Relaxed structures: F-43m LiZnP(110) on F-43m GaN(110)

2 cells of LiZnP(110) on 3 of GaN(110), with [001] along [1-1-2]; the film is strained by −3.2% and −3.2% in the plane and +1.5% along its normal. The learned potential PET-MAD placed the film on the substrate, for up to three pairs of terminations. DFT then relaxed up to 6 Å on each side of the interface, with the rest of the substrate held and the rest of the film rigid, and the same atoms of each slab alone.

The interface (36 Ga, 22 Li, 36 N, 22 P and 22 Zn atoms), relaxed in r2SCAN+rVV10:
138
Lattice="3.1795 4.4965 0 -6.359 4.4965 0 0 0 53.76" pbc="T T F"
N -3.177 3.362 6.654
N 0.003 3.362 6.654
N -3.177 7.858 6.654
Ga -1.588 2.466 6.882
Ga 1.592 2.466 6.882
Ga -1.588 6.962 6.882
Ga 0.002 0.015 8.212
Ga -3.177 4.512 8.212
Ga 0.002 4.512 8.212
N -4.768 5.612 8.252
N -1.588 5.612 8.252
N 1.591 5.612 8.252
N -3.179 3.382 9.837
N 0.001 3.382 9.837
N -3.179 7.878 9.837
Ga -1.589 2.258 9.864
Ga 1.591 2.258 9.864
Ga -1.589 6.754 9.864
Ga 0 0 11.43
N -1.59 1.124 11.43
Ga -3.179 4.497 11.43
Ga 0 4.497 11.43
N -4.769 5.621 11.43
N -1.59 5.621 11.43
Ga -1.59 2.248 13.019
Ga 1.59 2.248 13.019
N -3.179 3.372 13.019
N 0 3.372 13.019
Ga -1.59 6.745 13.019
N -3.179 7.869 13.019
Ga 0 0 14.609
N -1.59 1.124 14.609
Ga -3.179 4.497 14.609
Ga 0 4.497 14.609
N -4.769 5.621 14.609
N -1.59 5.621 14.609
Ga -1.59 2.248 16.199
Ga 1.59 2.248 16.199
N -3.179 3.372 16.199
N 0 3.372 16.199
Ga -1.59 6.745 16.199
N -3.179 7.869 16.199
Ga 0 0 17.789
N -1.59 1.124 17.789
Ga -3.179 4.497 17.789
Ga 0 4.497 17.789
N -4.769 5.621 17.789
N -1.59 5.621 17.789
Ga -1.596 2.247 19.393
Ga 1.583 2.246 19.359
N -3.177 3.381 19.395
N -0.003 3.371 19.387
Ga -1.581 6.746 19.368
N -3.184 7.855 19.351
Ga 3.165 4.502 20.891
N -4.778 5.603 20.929
N -1.578 5.638 20.948
Ga -3.161 4.512 20.988
Ga -0.015 4.494 20.983
N 1.577 5.625 20.998
Ga 1.544 2.257 22.491
Ga -1.531 6.765 22.545
N -3.188 7.797 22.461
Ga -1.626 2.243 22.648
N -3.156 3.428 22.636
N -0.034 3.352 22.579
Ga -0.056 0.124 23.775
N -4.842 5.576 24.015
N -1.519 5.704 24.09
Ga -0.053 4.51 24.164
Ga -3.127 4.725 24.158
N 1.572 5.518 24.199
Zn 1.225 1.734 25.871
Li -1.426 6.46 25.896
Li 1.689 5.329 26.206
P -0.15 3.397 26.384
P -3.32 5.249 26.669
Zn -2.329 3.291 26.992
P -0.146 6.426 28.545
P -3.406 8.656 28.466
Li -0.76 1.944 28.556
Li -4.251 4.243 28.594
Zn 0.638 4.202 28.592
Zn -2.556 6.469 28.607
Zn -5.782 5.269 30.549
Zn -2.561 3.076 30.59
P -0.187 3.06 30.595
P -3.361 5.318 30.604
Li -0.947 5.344 30.599
Li -4.144 7.6 30.559
Li -0.961 1.964 32.63
Li -4.141 4.212 32.63
Zn 0.605 4.178 32.629
Zn -2.575 6.427 32.629
P -0.181 6.438 32.629
P -3.361 8.686 32.629
Zn -2.575 3.054 34.67
P -0.181 3.066 34.67
Zn -5.754 5.303 34.67
P -3.361 5.314 34.67
Li -0.961 5.336 34.67
Li -4.141 7.584 34.67
Li -0.961 1.964 36.711
Li -4.141 4.212 36.711
Zn 0.605 4.178 36.711
Zn -2.575 6.427 36.711
P -0.181 6.438 36.711
P -3.361 8.686 36.711
Zn -2.575 3.054 38.752
P -0.181 3.066 38.752
Zn -5.754 5.303 38.752
P -3.361 5.314 38.752
Li -0.961 5.336 38.752
Li -4.141 7.584 38.752
Li -0.961 1.964 40.793
Li -4.141 4.212 40.793
Zn 0.605 4.178 40.792
Zn -2.575 6.427 40.792
P -0.181 6.438 40.792
P -3.361 8.686 40.792
Zn -2.57 3.062 42.814
P -0.177 3.072 42.812
Zn -5.749 5.31 42.814
P -3.356 5.321 42.812
Li -0.955 5.344 42.823
Li -4.134 7.592 42.823
Li -0.982 1.936 44.797
Li -4.161 4.184 44.797
Zn 0.576 4.139 44.905
Zn -2.603 6.388 44.905
P -0.202 6.411 44.882
P -3.381 8.659 44.882
Zn -2.387 3.325 46.487
Zn -5.566 5.573 46.487
P -0.161 3.097 46.96
P -3.341 5.345 46.96
Li -0.901 5.424 47.145
Li -4.08 7.672 47.145

The strained slab of F-43m LiZnP(110) alone (22 Li, 22 P and 22 Zn atoms), relaxed in r2SCAN+rVV10:
66
Lattice="3.1795 4.4965 0 -6.359 4.4965 0 0 0 34.56" pbc="T T F"
Li -0.886 5.437 6.804
Li -4.066 7.685 6.805
P -0.164 3.085 7.001
P -3.343 5.333 7.001
Zn -2.38 3.322 7.502
Zn -5.56 5.57 7.501
Zn 0.582 4.138 9.061
Zn -2.597 6.386 9.061
P -0.199 6.406 9.103
P -3.378 8.654 9.103
Li -0.972 1.94 9.174
Li -4.151 4.189 9.174
Zn -2.569 3.053 11.173
P -0.179 3.06 11.167
Zn -5.748 5.301 11.173
P -3.359 5.309 11.167
Li -0.952 5.34 11.157
Li -4.132 7.588 11.157
Li -0.961 1.954 13.199
Li -4.141 4.203 13.199
Zn 0.605 4.169 13.198
Zn -2.575 6.418 13.198
P -0.181 6.429 13.198
P -3.36 8.677 13.198
Zn -2.575 3.045 15.239
P -0.181 3.056 15.239
Zn -5.754 5.293 15.239
P -3.36 5.305 15.239
Li -0.961 5.327 15.239
Li -4.141 7.575 15.239
Li -0.961 1.954 17.28
Li -4.141 4.203 17.28
Zn 0.605 4.169 17.28
Zn -2.575 6.418 17.28
P -0.181 6.429 17.28
P -3.36 8.677 17.28
Zn -2.575 3.045 19.321
P -0.181 3.056 19.321
Zn -5.754 5.293 19.321
P -3.36 5.305 19.321
Li -0.961 5.327 19.321
Li -4.141 7.575 19.321
Li -0.961 1.954 21.362
Li -4.141 4.203 21.362
Zn 0.605 4.169 21.362
Zn -2.575 6.418 21.362
P -0.181 6.429 21.362
P -3.36 8.677 21.362
Zn -2.569 3.053 23.383
P -0.177 3.063 23.381
Zn -5.749 5.301 23.383
P -3.356 5.312 23.381
Li -0.954 5.335 23.392
Li -4.134 7.583 23.392
Li -0.982 1.927 25.366
Li -4.161 4.175 25.366
Zn 0.577 4.13 25.474
Zn -2.603 6.378 25.474
P -0.202 6.402 25.451
P -3.381 8.65 25.451
Zn -2.386 3.316 27.056
Zn -5.566 5.564 27.056
P -0.161 3.087 27.529
P -3.341 5.336 27.529
Li -0.9 5.415 27.714
Li -4.08 7.663 27.714
